Relaxed structures: Ge0.875Sn0.125/Si0.5Ge0.5 on Si0.5Ge0.5(001)

Each layer is strained to the substrate's lattice, and an alloy is one quasirandom cell.

A superlattice of the two layers (Ge65Si26Sn5), relaxed in r2SCAN:
96
Lattice="7.8362 0 0 0 7.8362 0 0 0 34.3882" pbc="T T T"
Ge 3.938 3.917 0.732
Ge 7.818 3.948 0.745
Ge 3.927 7.832 0.742
Ge 7.834 7.801 0.758
Ge 1.956 3.94 2.139
Ge 5.883 3.938 2.215
Ge 1.959 7.81 2.189
Ge 5.885 7.807 2.212
Ge 1.885 1.984 3.534
Ge 5.96 1.953 3.619
Ge 1.982 5.844 3.647
Ge 5.861 5.872 3.706
Ge 0.051 1.98 5.095
Sn 3.878 1.975 5.122
Ge 0.029 5.853 5.094
Ge 3.895 5.842 5.17
Ge 0.105 7.826 6.495
Ge 0.03 3.928 6.592
Ge 3.792 7.756 6.631
Ge 3.905 3.975 6.73
Sn 5.908 0.05 8.043
Ge 5.926 3.9 8.067
Ge 1.926 3.951 8.15
Ge 1.905 7.794 8.133
Ge 1.88 1.951 9.538
Ge 5.978 2.056 9.612
Ge 1.935 5.877 9.667
Sn 5.872 5.814 9.762
Ge 0.031 1.978 11.123
Sn 3.907 1.973 11.129
Ge 0.103 5.867 11.231
Ge 3.793 5.864 11.257
Ge 0.022 0.01 12.606
Ge 0.049 3.914 12.633
Ge 3.895 7.781 12.726
Ge 3.869 3.972 12.751
Ge 5.914 3.949 14.076
Ge 1.917 7.829 14.138
Ge 5.916 7.804 14.091
Ge 1.917 3.926 14.173
Ge 1.867 1.952 15.548
Ge 5.965 1.965 15.48
Ge 1.929 5.883 15.622
Ge 5.906 5.87 15.587
Sn 3.931 1.976 17.043
Ge 3.929 5.857 17.033
Ge 7.82 1.982 17.05
Ge 7.823 5.858 17.083
Ge 7.824 0.007 18.504
Si 7.828 3.917 18.481
Si 3.923 4.012 18.537
Ge 3.926 7.745 18.558
Si 5.883 3.918 19.847
Si 1.949 3.959 19.835
Si 5.882 0.004 19.916
Si 1.95 7.8 19.898
Ge 1.986 1.978 21.218
Si 5.848 1.979 21.215
Si 1.959 5.862 21.241
Ge 5.88 5.861 21.266
Si 3.947 1.991 22.609
Ge 7.804 1.993 22.618
Si 3.886 5.847 22.61
Ge 0.038 5.846 22.669
Ge 0.001 0.012 24.05
Ge 3.917 0.001 23.971
Si 0.002 3.908 24.047
Si 3.917 3.918 23.971
Ge 1.979 3.882 25.393
Ge 5.858 3.946 25.392
Ge 1.981 0.035 25.456
Ge 5.856 7.808 25.455
Si 1.994 1.979 26.84
Ge 5.845 1.978 26.841
Ge 1.99 5.857 26.836
Si 5.846 5.856 26.838
Ge 0.035 1.992 28.224
Si 3.89 1.992 28.22
Si 3.946 5.842 28.221
Ge 7.806 5.842 28.225
Ge 0.004 0 29.641
Ge 3.917 0.003 29.572
Si 3.918 3.913 29.59
Si 0.003 3.916 29.65
Si 5.856 0.033 30.98
Si 1.98 3.943 30.961
Si 5.859 3.881 30.954
Si 1.983 7.808 30.994
Ge 1.993 1.962 32.345
Si 5.846 1.959 32.342
Si 2.004 5.869 32.336
Ge 5.834 5.874 32.307
Si 3.949 1.957 33.739
Ge 7.806 1.955 33.734
Ge 0.016 5.876 33.675
Si 3.908 5.874 33.733
